Relaxed surfaces of Ba4Ir3Si20 (Pm-3n)

Miller indices refer to the conventional cell with roughly a = 10.3 Å. A slab's termination, or an adsorbate's site, needn't be the most stable one. Unless it was free, the lattice is the bulk crystal's, which may come from another functional.

A (210) slab (24 Ba, 18 Ir and 120 Si atoms), relaxed in r2SCAN with the first 65 atoms held:
162
Lattice="10.3735 0 0 0 23.1958 0 0 0 29.7175" pbc="T T F"
Si 3.273 12.454 12.291
Si 7.101 12.454 12.291
Si 5.187 13.948 12.254
Ba 0 4.639 12.539
Ba 0 10.438 12.539
Ba 2.593 16.237 12.539
Ba 7.78 16.237 12.539
Ba 0 22.036 12.539
Si 5.187 18.526 12.824
Si 3.273 20.02 12.787
Si 7.101 20.02 12.787
Si 3.908 22.337 13.142
Si 6.465 22.337 13.142
Si 1.914 7.207 13.395
Si 8.46 7.207 13.395
Ba 5.187 2.32 13.699
Si 3.267 5.211 13.683
Si 7.106 5.211 13.683
Ir 0 13.917 13.699
Si 0 18.239 13.684
Si 1.278 1.717 14
Si 9.095 1.717 14
Si 3.273 9.03 14.003
Si 7.101 9.03 14.003
Si 1.92 12.741 14.287
Si 8.454 12.741 14.287
Si 5.187 15.092 14.541
Si 1.914 19.413 14.611
Si 8.46 19.413 14.611
Si 0 15.952 14.828
Ir 2.593 0 14.859
Ir 7.78 0 14.859
Ir 5.187 5.799 14.859
Si 0 7.244 14.89
Ba 5.187 11.598 14.859
Ir 5.187 17.397 14.859
Si 1.914 3.783 15.107
Si 8.46 3.783 15.107
Si 5.187 8.104 15.176
Si 1.92 10.454 15.43
Si 8.454 10.454 15.43
Si 3.273 14.166 15.715
Si 7.101 14.166 15.715
Si 1.278 21.479 15.717
Si 9.095 21.479 15.717
Si 0 4.957 16.033
Ir 0 9.278 16.019
Si 3.267 17.985 16.035
Si 7.106 17.985 16.035
Ba 5.187 20.876 16.019
Si 1.914 15.989 16.322
Si 8.46 15.989 16.322
Si 3.908 0.859 16.576
Si 6.465 0.859 16.576
Si 3.273 3.175 16.93
Si 7.101 3.175 16.93
Si 5.187 4.67 16.893
Ba 0 1.16 17.178
Ba 2.593 6.959 17.178
Ba 7.78 6.959 17.178
Ba 0 12.758 17.178
Ba 0 18.557 17.178
Si 3.273 10.742 17.426
Si 7.101 10.742 17.426
Si 5.187 9.247 17.463
Si 2.942 6.002 7.835
Ba 10.208 13.927 7.928
Ba 10.352 7.774 8.099
Si 6.919 6.141 8.19
Ba 10.337 19.591 8.151
Ba 2.538 2.379 8.293
Si 3.838 8.058 8.639
Si 6.3 8.333 8.625
Si 4.904 5.127 8.676
Si 1.668 16.494 8.692
Si 7.034 14.094 8.86
Si 10.25 4.185 9.091
Ba 4.998 11.538 9.121
Ir 10.233 23.08 9.111
Si 7.944 16.182 9.276
Si 9.318 10.95 9.399
Si 1.318 11.071 9.426
Si 3.29 14.885 9.429
Si 6.957 18.252 9.493
Si 1.865 22.2 9.582
Si 8.473 21.77 9.76
Si 1.775 5.431 9.87
Si 8.396 5.428 9.941
Ba 5.084 20.949 9.905
Si 2.662 18.16 9.972
Ir 2.585 9.27 10.088
Ir 7.766 9.368 10.063
Si 5.274 1.304 10.226
Si 10.309 1.953 10.2
Ir 5.403 15.215 10.218
Ir 5.181 3.579 10.31
Si 10.163 16.385 10.276
Si 8.501 12.942 10.454
Si 1.941 13.179 10.479
Si 4.947 17.495 10.621
Si 1.91 20.14 10.844
Si 8.522 19.506 10.922
Si 7.171 0.127 11.07
Si 3.303 0.282 11.112
Si 1.333 7.554 11.054
Si 8.98 7.621 11.052
Ir 0.279 18.47 11.271
Si 3.209 4.13 11.367
Si 10.345 14.206 11.401
Si 7.149 4.04 11.476
Ba 5.221 6.991 11.561
Si 8.465 2.01 11.704
Si 1.896 2.077 11.693
Si 3.833 10.116 11.904
Si 6.478 10.108 11.888
Si 3.906 13.081 17.822
Si 6.538 13.08 17.815
Si 8.447 21.098 18
Si 1.923 21.185 17.986
Ba 5.159 16.177 18.094
Si 3.195 19.138 18.246
Si 0.03 9.021 18.314
Ir 10.1 4.724 18.398
Si 7.167 19.036 18.38
Si 7.042 22.878 18.588
Si 3.212 23.05 18.644
Si 1.328 15.547 18.729
Si 9.112 15.638 18.696
Si 1.795 3.655 18.824
Si 8.488 3.05 18.922
Si 5.428 5.671 19.116
Si 8.462 10.063 19.249
Si 1.793 10.343 19.262
Si 0.259 6.807 19.421
Ir 5.016 7.961 19.433
Ir 5.169 19.526 19.435
Si 0.044 21.242 19.441
Si 5.09 21.81 19.498
Ir 2.622 13.811 19.625
Ir 7.778 13.931 19.595
Si 1.938 17.75 19.784
Ba 5.286 2.192 19.906
Si 7.627 4.949 19.851
Si 8.653 17.736 19.853
Si 1.836 1.381 19.962
Si 8.482 0.941 20.112
Si 3.399 4.929 20.168
Si 7.121 8.355 20.21
Si 9.055 12.153 20.259
Si 1.031 12.331 20.352
Si 2.406 6.959 20.495
Ir 0.102 0.036 20.612
Si 3.302 9.053 20.555
Si 0.134 19.068 20.62
Ba 5.41 11.638 20.682
Si 8.698 6.741 20.752
Si 6.49 15.172 21.017
Si 4.101 14.839 21.067
Si 5.678 18.013 21.059
Si 3.605 17.069 21.329
Ba 7.837 20.795 21.471
Si 7.597 17.079 21.922

A (210) slab (24 Ba, 18 Ir and 120 Si atoms), relaxed in r2SCAN with the first 62 atoms held:
162
Lattice="10.3735 0 0 0 23.1958 0 0 0 29.4694" pbc="T T F"
Si 3.273 12.454 12.291
Si 7.101 12.454 12.291
Si 5.187 13.948 12.254
Ba 0 4.639 12.539
Ba 0 10.438 12.539
Ba 2.593 16.237 12.539
Ba 7.78 16.237 12.539
Ba 0 22.036 12.539
Si 5.187 18.526 12.824
Si 3.273 20.02 12.787
Si 7.101 20.02 12.787
Si 3.908 22.337 13.142
Si 6.465 22.337 13.142
Si 1.914 7.207 13.395
Si 8.46 7.207 13.395
Ba 5.187 2.32 13.699
Si 3.267 5.211 13.683
Si 7.106 5.211 13.683
Ir 0 13.917 13.699
Si 0 18.239 13.684
Si 1.278 1.717 14
Si 9.095 1.717 14
Si 3.273 9.03 14.003
Si 7.101 9.03 14.003
Si 1.92 12.741 14.287
Si 8.454 12.741 14.287
Si 5.187 15.092 14.541
Si 1.914 19.413 14.611
Si 8.46 19.413 14.611
Si 0 15.952 14.828
Ir 2.593 0 14.859
Ir 7.78 0 14.859
Ir 5.187 5.799 14.859
Si 0 7.244 14.89
Ba 5.187 11.598 14.859
Ir 5.187 17.397 14.859
Si 1.914 3.783 15.107
Si 8.46 3.783 15.107
Si 5.187 8.104 15.176
Si 1.92 10.454 15.43
Si 8.454 10.454 15.43
Si 3.273 14.166 15.715
Si 7.101 14.166 15.715
Si 1.278 21.479 15.717
Si 9.095 21.479 15.717
Si 0 4.957 16.033
Ir 0 9.278 16.019
Si 3.267 17.985 16.035
Si 7.106 17.985 16.035
Ba 5.187 20.876 16.019
Si 1.914 15.989 16.322
Si 8.46 15.989 16.322
Si 3.908 0.859 16.576
Si 6.465 0.859 16.576
Si 3.273 3.175 16.93
Si 7.101 3.175 16.93
Si 5.187 4.67 16.893
Ba 0 1.16 17.178
Ba 2.593 6.959 17.178
Ba 7.78 6.959 17.178
Ba 0 12.758 17.178
Ba 0 18.557 17.178
Ba 0 14.043 7.92
Si 3.203 6.067 7.999
Si 7.171 6.067 7.999
Ba 0 7.832 8.103
Ba 0 19.544 8.097
Ba 2.566 2.375 8.303
Ba 7.807 2.375 8.303
Si 3.952 8.214 8.618
Si 6.421 8.214 8.618
Si 1.847 16.578 8.608
Si 8.527 16.578 8.608
Si 5.187 5.079 8.698
Ir 0 23.089 9.015
Si 0 4.241 9.086
Ba 5.187 11.599 9.207
Si 1.193 11.043 9.398
Si 9.18 11.043 9.398
Si 3.121 14.792 9.403
Si 7.252 14.792 9.403
Si 3.19 18.233 9.584
Si 7.184 18.233 9.584
Si 1.872 22 9.65
Si 8.501 22 9.65
Si 1.876 5.475 9.915
Si 8.498 5.475 9.915
Ba 5.187 20.931 9.893
Ir 2.595 9.335 10.06
Ir 7.778 9.335 10.06
Si 5.187 1.238 10.207
Si 0 1.877 10.216
Si 0 16.492 10.169
Ir 5.187 3.528 10.341
Ir 5.187 15.103 10.27
Si 1.869 13.075 10.485
Si 8.504 13.075 10.485
Si 5.187 17.399 10.616
Si 1.904 19.774 10.849
Si 8.469 19.774 10.849
Si 3.239 0.184 11.105
Si 7.134 0.184 11.105
Si 1.351 7.615 11.056
Si 9.022 7.615 11.056
Ir 0 18.536 11.335
Si 3.201 4.077 11.409
Si 7.173 4.077 11.409
Si 0 14.264 11.417
Ba 5.187 6.965 11.519
Si 1.898 2.034 11.71
Si 8.475 2.034 11.71
Si 3.853 10.107 11.889
Si 6.521 10.107 11.889
Si 3.259 10.802 17.444
Si 7.114 10.802 17.444
Si 5.187 9.281 17.495
Si 3.884 13.127 17.823
Si 6.49 13.127 17.823
Si 1.917 21.138 18.021
Si 8.456 21.138 18.021
Ba 5.187 16.232 18.182
Si 0 9.045 18.307
Si 3.208 19.091 18.32
Si 7.166 19.091 18.32
Ir 0 4.722 18.369
Si 3.244 22.992 18.611
Si 7.13 22.992 18.611
Si 1.287 15.575 18.701
Si 9.086 15.575 18.701
Si 1.834 3.384 18.869
Si 8.539 3.384 18.869
Si 5.187 5.658 19.129
Si 1.842 10.237 19.272
Si 8.531 10.237 19.272
Si 0 6.852 19.432
Ir 5.187 8.006 19.435
Ir 5.187 19.636 19.383
Si 0 21.232 19.474
Si 5.187 21.911 19.47
Ir 2.607 13.866 19.628
Ir 7.766 13.866 19.628
Si 1.843 17.72 19.816
Si 8.53 17.72 19.816
Si 1.839 1.181 20.002
Si 8.535 1.181 20.002
Ba 5.187 2.142 20.144
Si 3.167 4.889 20.107
Si 7.207 4.889 20.107
Si 3.25 8.707 20.396
Si 7.123 8.707 20.396
Si 1.173 12.251 20.364
Si 9.2 12.251 20.364
Si 0 19.044 20.509
Si 2.015 6.796 20.613
Si 8.358 6.796 20.613
Ir 0 0.037 20.652
Ba 5.187 11.642 20.651
Si 5.187 18.051 21.017
Si 3.985 14.96 21.072
Si 6.388 14.96 21.072
Si 3.207 17.066 21.645
Si 7.166 17.066 21.645

A (110) slab (16 Ba, 12 Ir and 80 Si atoms), relaxed in r2SCAN with the first 46 atoms held:
108
Lattice="10.3735 0 0 0 14.6703 0 0 0 30.4703" pbc="T T F"
Si 3.273 0 12.529
Si 7.101 0 12.529
Si 1.914 7.335 12.529
Si 8.46 7.335 12.529
Si 1.278 9.645 12.925
Si 9.095 9.645 12.925
Si 3.908 12.36 12.925
Si 6.465 12.36 12.925
Ir 0 1.834 13.401
Ir 5.187 5.501 13.401
Ba 5.187 9.169 13.401
Ba 0 12.837 13.401
Si 5.187 3.214 13.829
Si 0 4.121 13.829
Si 1.92 0.904 14.331
Si 8.454 0.904 14.331
Si 3.267 6.431 14.331
Si 7.106 6.431 14.331
Ba 5.187 0 15.235
Si 3.273 2.707 15.235
Si 7.101 2.707 15.235
Si 1.914 4.629 15.235
Si 8.46 4.629 15.235
Ba 0 7.335 15.235
Si 1.914 10.042 15.235
Si 8.46 10.042 15.235
Si 3.273 11.964 15.235
Si 7.101 11.964 15.235
Si 3.267 8.239 16.139
Si 7.106 8.239 16.139
Si 1.92 13.766 16.139
Si 8.454 13.766 16.139
Si 0 10.549 16.641
Si 5.187 11.456 16.641
Ba 0 1.834 17.069
Ba 5.187 5.501 17.069
Ir 5.187 9.169 17.069
Ir 0 12.837 17.069
Si 3.908 2.31 17.545
Si 6.465 2.31 17.545
Si 1.278 5.025 17.545
Si 9.095 5.025 17.545
Si 3.273 0 17.942
Si 7.101 0 17.942
Si 1.914 7.335 17.942
Si 8.46 7.335 17.942
Ba 0 0.081 7.886
Si 1.87 2.756 7.919
Si 8.504 2.756 7.919
Si 3.317 4.579 7.919
Si 7.056 4.579 7.919
Ba 5.187 7.255 7.886
Si 3.148 1.198 9.041
Si 7.225 1.198 9.041
Si 2.038 6.137 9.041
Si 8.335 6.137 9.041
Si 0 3.236 9.323
Si 5.187 4.1 9.323
Ir 5.187 1.833 9.809
Ir 0 5.502 9.809
Ba 0 9.078 9.873
Ba 5.187 12.928 9.873
Si 3.989 9.612 10.284
Si 6.385 9.612 10.284
Si 1.198 12.393 10.284
Si 9.175 12.393 10.284
Si 1.86 -0.001 10.632
Si 8.513 -0.001 10.632
Si 3.326 7.336 10.632
Si 7.047 7.336 10.632
Si 0 1.443 11.134
Si 5.187 5.892 11.134
Ba 2.593 3.668 11.484
Ba 7.78 3.668 11.484
Ir 2.593 11.003 11.47
Ir 7.78 11.003 11.47
Si 5.187 1.426 12.073
Si 0 5.91 12.073
Si 0 8.754 18.48
Si 5.187 13.252 18.48
Ba 2.593 11.003 18.868
Ba 7.78 11.003 18.868
Ir 2.593 3.668 18.996
Ir 7.78 3.668 18.996
Si 5.187 8.72 19.316
Si 0 13.286 19.316
Si 1.849 0.023 19.841
Si 8.524 0.023 19.841
Si 3.338 7.312 19.841
Si 7.036 7.312 19.841
Si 1.19 2.274 20.15
Si 9.184 2.274 20.15
Si 3.997 5.061 20.15
Si 6.377 5.061 20.15
Ba 5.187 1.841 20.703
Ba 0 5.494 20.703
Ir 0 9.306 20.734
Ir 5.187 12.7 20.734
Si 5.187 10.384 21.102
Si 0 11.621 21.102
Si 1.919 8.293 21.443
Si 8.455 8.293 21.443
Si 3.268 13.712 21.443
Si 7.106 13.712 21.443
Si 3.182 10.018 22.253
Si 7.192 10.018 22.253
Si 2.005 11.987 22.253
Si 8.368 11.987 22.253

A (111) slab (16 Ba, 12 Ir and 80 Si atoms), relaxed in r2SCAN with the first 42 atoms held:
108
Lattice="14.6703 0 0 7.3351 12.7048 0 0 0 27.8282" pbc="T T F"
Si 14.67 5.345 12.37
Si 16.98 6.092 12.413
Si 11.456 7.658 12.413
Si 11.964 10.033 12.37
Si 17.377 10.033 12.37
Si 15.574 11.659 12.413
Ba 5.501 1.059 12.762
Ir 9.169 1.059 12.762
Ir 3.668 4.235 12.762
Ba 11.003 4.235 12.762
Ba 5.501 7.411 12.762
Ir 9.169 7.411 12.762
Si 11.456 0.812 13.111
Si 2.31 2.378 13.111
Si 8.239 9.515 13.111
Si 14.67 3.125 13.154
Si 10.042 11.142 13.154
Si 19.299 11.142 13.154
Si 7.335 4.235 13.939
Si 13.264 6.614 13.889
Si 16.98 8.18 13.889
Si 13.766 10.616 13.889
Ba 0 0 14.259
Si 8.239 2.089 14.63
Si 5.025 4.525 14.63
Si 8.741 6.091 14.63
Si 14.67 8.47 14.58
Si 2.707 1.563 15.364
Si 11.964 1.563 15.364
Si 13.766 3.189 15.407
Si 7.335 9.58 15.364
Si 19.695 10.327 15.407
Si 10.549 11.893 15.407
Ir 12.837 5.294 15.757
Ba 16.504 5.294 15.757
Ba 11.003 8.47 15.757
Ir 18.338 8.47 15.757
Ir 12.837 11.646 15.757
Ba 16.504 11.646 15.757
Si 6.431 1.045 16.106
Si 10.549 5.047 16.106
Si 5.025 6.613 16.106
Si 14.71 8.668 8.12
Ba 7.318 4.219 8.281
Si 15.333 6.497 8.75
Si 12.528 8.887 8.842
Si 1.392 0.031 8.97
Si 13.928 1.211 8.998
Si 6.654 11.52 9.003
Si 5.073 1.816 9.528
Ba 16.577 3.417 9.631
Si 10.577 3.54 9.562
Si 9.985 5.785 9.612
Si 6.34 7.379 9.578
Ba 9.268 9.339 9.643
Ir 3.541 0.095 9.714
Ir 12.821 3.06 9.743
Si 4.662 5.784 9.693
Ir 5.672 9.576 9.739
Si 7.283 1.142 9.833
Ba 18.106 12.632 9.76
Si 13.675 5.254 10.114
Si 17.281 6.877 10.11
Si 11.95 6.974 10.149
Si 12.326 10.973 10.118
Si 18.165 9.133 10.232
Si 14.652 11.586 10.213
Si 8.843 2.504 10.937
Si 5.059 3.819 10.936
Si 8.118 6.388 10.944
Si 0.008 0.012 11.127
Ba 14.699 8.493 11.366
Si 7.329 4.225 11.597
Si 2.338 0.305 11.662
Si 13.242 1.868 11.661
Si 6.457 10.547 11.674
Si 4.605 2.707 16.136
Si 10.026 2.673 16.101
Si 7.405 7.356 16.201
Si 15.524 2.153 16.827
Si 14.672 8.457 16.947
Si 8.706 10.941 16.865
Si 19.697 12.419 16.865
Si 14.62 0.075 17.596
Ba 7.217 4.256 17.623
Si 13.913 6.284 17.571
Si 16.923 8.845 17.581
Si 13.207 10.208 17.603
Si 7.505 0.959 18.218
Si 4.357 5.786 18.225
Si 9.753 1.732 18.312
Si 3.718 3.527 18.25
Si 8.655 7.514 18.283
Si 10.117 5.557 18.433
Ba 3.947 0.091 18.69
Ba 5.476 9.262 18.704
Ir 9.26 9.686 18.721
Ir 18.451 12.586 18.745
Ir 16.237 3.087 18.769
Ba 12.79 3.222 18.751
Si 12.031 6.917 18.779
Si 14.802 11.456 18.788
Si 17.144 6.923 18.901
Si 11.483 9.129 18.935
Si 15.551 5.223 19.033
Si 17.018 10.851 19.028
Si 8.062 11.498 19.438
Si 9.656 3.622 19.815

A (221) slab (24 Ba, 18 Ir and 120 Si atoms), relaxed in r2SCAN with the first 77 atoms held:
162
Lattice="14.6703 0 0 7.3351 22.0054 0 0 0 29.2065" pbc="T T F"
Si 11.964 17.756 12.236
Si 17.377 17.756 12.236
Si 13.264 8.709 12.447
Si 10.549 14.202 12.471
Si 14.67 10.682 12.606
Si 13.766 16.179 12.638
Si 14.67 5.152 12.689
Si 21.101 21.672 12.662
Ba 5.501 3.056 12.874
Ir 9.169 3.056 12.874
Si 2.31 4.42 12.851
Si 5.025 12.695 12.897
Ir 12.837 14.059 12.874
Ba 16.504 14.059 12.874
Ba 14.67 19.56 12.874
Si 8.239 0.936 13.111
Si 7.335 6.433 13.142
Si 7.335 11.964 13.059
Si 8.239 17.449 13.087
Si 11.456 2.914 13.278
Si 8.741 8.407 13.302
Si 11.964 21.365 13.512
Si 17.377 21.365 13.512
Si 5.025 6.9 13.728
Ir 3.668 11.003 13.739
Ba 11.003 11.003 13.739
Si 19.695 15.106 13.75
Si 2.707 0.641 13.965
Si 11.964 0.641 13.965
Si 8.741 13.599 14.176
Si 11.456 19.092 14.2
Si 7.335 15.572 14.335
Si 8.239 4.556 14.391
Si 7.335 10.042 14.418
Si 8.239 21.069 14.367
Ba 14.67 2.445 14.603
Ir 12.837 7.946 14.603
Ba 16.504 7.946 14.603
Si 5.025 9.311 14.58
Si 16.98 17.585 14.626
Ir 9.169 18.949 14.603
Ba 20.172 18.949 14.603
Si 6.431 0.334 14.816
Si 13.766 5.827 14.84
Si 14.67 16.854 14.788
Si 14.67 11.323 14.871
Si 10.549 7.804 15.006
Si 13.264 13.297 15.031
Si 2.707 4.249 15.241
Si 11.964 4.249 15.241
Si 16.98 11.79 15.457
Ba 11.003 15.893 15.468
Ir 18.338 15.893 15.468
Si 16.98 19.996 15.479
Si 4.629 5.531 15.694
Si 10.042 5.531 15.694
Si 3.214 1.976 15.929
Si 13.264 18.489 15.905
Si 6.431 3.954 16.095
Si 13.766 9.446 16.12
Si 14.67 14.932 16.147
Si 14.67 20.463 16.064
Ir 5.501 1.834 16.332
Ba 9.169 1.834 16.332
Ba 7.335 7.335 16.332
Ba 5.501 12.837 16.332
Ir 9.169 12.837 16.332
Si 16.98 14.201 16.309
Si 12.36 0.47 16.355
Si 15.574 5.224 16.545
Si 7.335 21.744 16.517
Si 8.239 10.717 16.569
Si 7.335 16.213 16.6
Si 11.456 12.694 16.735
Si 8.741 18.187 16.76
Si 4.629 9.14 16.97
Si 10.042 9.14 16.97
Si 13.243 3.403 7.165
Si 10.049 6.717 8.556
Si 12.047 7.857 8.831
Si 13.986 1.975 8.937
Si 10.497 4.552 9.236
Ir 12.725 4.018 9.296
Ba 14.609 9.907 9.431
Si 1.419 1.05 9.455
Si 5.023 3.115 9.54
Ba 1.832 4.466 9.477
Si 13.382 6.183 9.608
Si 21.412 21.792 9.79
Si 7.212 2.47 9.972
Si 8.682 7.728 10.082
Si 11.735 11.436 10.113
Ir 3.54 1.466 10.169
Ba 10.807 1.094 10.371
Si 5.131 5.304 10.447
Si 11.543 9.179 10.723
Si 7.774 11.377 10.724
Si 8.781 3.97 10.766
Si 7.396 5.913 10.849
Si 9.832 12.385 10.92
Si 7.29 0.41 11.014
Ba 7.259 14.694 11.015
Ir 20.407 20.192 11.057
Si 4.99 0.037 11.204
Si 16.911 7.875 11.246
Ba 5.5 9.068 11.187
Ba 9.417 20.09 11.171
Ir 9.267 9.562 11.278
Si 14.65 7.085 11.373
Si 14.644 1.618 11.497
Si 13.374 12.371 11.475
Si 6.451 18.08 11.541
Si 13.209 3.542 11.609
Si 18.254 19.894 11.776
Ir 3.643 6.181 11.933
Si 10.047 16.45 11.884
Si 2.312 2.051 12.013
Si 19.37 16.602 11.959
Ba 10.991 6.159 12.105
Si 16.94 10.124 12.112
Si 19.753 16.805 17.057
Ba 10.971 20.772 17.068
Si 12.341 2.835 17.184
Si 17.345 10.381 17.34
Si 11.963 10.451 17.324
Ir 18.367 20.709 17.27
Si 3.85 6.993 17.417
Si 1.438 1.377 17.594
Si 14.666 3.294 17.642
Si 15.594 8.859 17.597
Si 8.645 14.555 17.685
Ir 12.781 17.332 17.907
Si 19.818 19.041 17.899
Si 7.411 19.805 17.896
Si 9.683 4.81 18.01
Ba 12.554 6.801 18.014
Ba 16.583 17.795 18.035
Si 7.405 4.384 18.183
Ir 16.26 6.76 18.217
Ba 14.756 12.243 18.23
Si 12.131 14.524 18.313
Si 14.629 20.939 18.346
Si 5.829 0.811 18.417
Si 10.48 17.666 18.443
Si 14.219 15.5 18.487
Si 16.889 21.573 18.776
Ba 4.001 3.719 18.933
Ir 11.139 3.384 19.055
Si 10.207 15.459 19.117
Si 13.298 19.156 19.118
Si 7.407 2.313 19.239
Si 15.238 5.071 19.368
Si 9.626 1.757 19.686
Ba 12.849 0.372 19.784
Ir 1.959 0.908 19.784
Si 13.264 3.797 19.757
Si 3.293 6.892 19.762
Si 8.541 20.754 19.78
Si 4.106 0.246 20.089
Si 15.437 2.839 20.061
Si 10.237 19.264 20.111
Si 12.194 20.148 20.903

A (211) slab (24 Ba, 18 Ir and 120 Si atoms), relaxed in r2SCAN:
162
Lattice="14.6703 0 0 0 17.9674 0 0 0 29.6145" pbc="T T F"
Si 4.387 3.75 7.372
Si 10.283 12.734 7.372
Si 6.153 8.917 8.259
Si 8.517 17.901 8.259
Si 5.932 5.064 8.616
Si 8.739 14.047 8.616
Si 5.337 2.523 9.119
Si 9.333 11.507 9.119
Si 7.514 1.687 9.409
Si 7.157 10.671 9.409
Si 3.257 4.064 9.519
Ir 5.578 7.174 9.525
Si 11.414 13.048 9.519
Ir 9.092 16.158 9.525
Si 7.799 4.042 9.595
Si 6.871 13.026 9.595
Ba 9.214 7.624 9.68
Ba 5.457 16.608 9.68
Si 3.459 6.375 10.004
Si 11.211 15.359 10.004
Ba 0.061 5.841 10.306
Ba 14.609 14.825 10.306
Si 14.574 0.101 10.35
Si 0.096 9.084 10.35
Ba 11.019 1.158 10.486
Ba 3.651 10.142 10.486
Si 2.252 0.092 10.732
Ir 3.692 1.89 10.665
Si 12.418 9.076 10.732
Ir 10.978 10.874 10.665
Si 1.877 3.196 11.324
Si 12.793 12.18 11.324
Ir 9.139 4.474 11.431
Si 11.334 5.056 11.391
Ir 5.532 13.457 11.431
Si 3.337 14.039 11.391
Si 14.467 2.11 11.527
Si 0.203 11.093 11.527
Si 6.421 7.759 11.594
Si 8.249 16.742 11.594
Si 7.39 1.038 11.676
Si 7.28 10.022 11.676
Ba 5.593 4.558 12.053
Ba 9.077 13.541 12.053
Si 2.674 6.849 12.236
Si 12.002 7.246 12.217
Si 11.997 15.833 12.236
Si 2.668 16.229 12.217
Si 12.973 3.705 12.347
Si 1.697 12.688 12.347
Si 5.08 1.179 12.409
Si 9.59 10.163 12.409
Si 0.82 8.475 12.598
Si 13.85 17.459 12.598
Si 8.362 6.286 12.652
Si 6.309 15.269 12.652
Si 8.791 2.629 12.848
Si 5.879 11.613 12.848
Si 2.07 4.726 13.154
Si 4.615 7.818 13.238
Si 12.601 13.71 13.154
Si 10.055 16.801 13.238
Si 10.058 7.928 13.305
Si 4.612 16.912 13.305
Ir 12.99 1.559 13.428
Ir 1.68 10.543 13.428
Si 14.436 4.954 13.725
Si 0.234 13.938 13.725
Si 10.685 1.125 13.918
Si 13.697 7.181 13.916
Si 3.986 10.108 13.918
Si 0.973 16.165 13.916
Ba 1.987 1.357 14.051
Ba 12.684 10.341 14.051
Si 5.101 2.638 14.533
Si 9.569 11.621 14.533
Ba 7.335 0 14.807
Si 7.465 3.309 14.786
Ir 3.666 4.492 14.807
Ba 10.925 4.492 14.807
Si 7.465 5.674 14.828
Ba 7.335 8.984 14.807
Si 7.206 12.293 14.786
Ba 3.745 13.476 14.807
Ir 11.004 13.476 14.807
Si 7.206 14.658 14.828
Si 5.101 6.346 15.081
Si 9.569 15.33 15.081
Ba 1.987 7.627 15.564
Ba 12.684 16.61 15.564
Si 13.697 1.803 15.698
Si 10.685 7.859 15.696
Si 0.973 10.786 15.698
Si 3.986 16.843 15.696
Si 14.436 4.03 15.889
Si 0.234 13.013 15.889
Ir 12.99 7.425 16.187
Ir 1.68 16.408 16.187
Si 10.058 1.055 16.31
Si 4.612 10.039 16.31
Si 4.615 1.166 16.377
Si 10.055 10.15 16.377
Si 2.07 4.258 16.461
Si 12.601 13.241 16.461
Si 8.791 6.354 16.767
Si 5.879 15.338 16.767
Si 0.82 0.509 17.017
Si 8.362 2.698 16.963
Si 13.85 9.492 17.017
Si 6.309 11.682 16.963
Si 5.08 7.804 17.205
Si 9.59 16.788 17.205
Si 12.973 5.279 17.267
Si 1.697 14.263 17.267
Si 12.002 1.738 17.398
Si 2.674 2.134 17.378
Si 2.668 10.722 17.398
Si 11.997 11.118 17.378
Ba 5.593 4.426 17.561
Ba 9.077 13.41 17.561
Si 7.39 7.946 17.938
Si 7.28 16.929 17.938
Si 6.421 1.225 18.021
Si 8.249 10.209 18.021
Si 14.467 6.874 18.088
Si 0.203 15.858 18.088
Si 11.334 3.928 18.224
Ir 9.139 4.51 18.184
Si 3.337 12.912 18.224
Ir 5.532 13.494 18.184
Si 1.877 5.787 18.291
Si 12.793 14.771 18.291
Ir 3.692 7.094 18.95
Si 2.252 8.892 18.883
Ir 10.978 16.077 18.95
Si 12.418 17.875 18.883
Ba 11.019 7.825 19.128
Ba 3.651 16.809 19.128
Ba 0.061 3.142 19.309
Si 14.574 8.883 19.264
Ba 14.609 12.126 19.309
Si 0.096 17.867 19.264
Si 3.459 2.609 19.61
Si 11.211 11.593 19.61
Ba 9.214 1.359 19.935
Ba 5.457 10.343 19.935
Si 7.799 4.942 20.019
Si 6.871 13.925 20.019
Ir 5.578 1.81 20.089
Si 3.257 4.92 20.096
Ir 9.092 10.794 20.089
Si 11.414 13.903 20.096
Si 7.514 7.297 20.205
Si 7.157 16.28 20.205
Si 5.337 6.46 20.496
Si 9.333 15.444 20.496
Si 5.932 3.92 20.999
Si 8.739 12.904 20.999
Si 6.153 0.066 21.355
Si 8.517 9.05 21.355
Si 4.387 5.233 22.242
Si 10.283 14.217 22.242
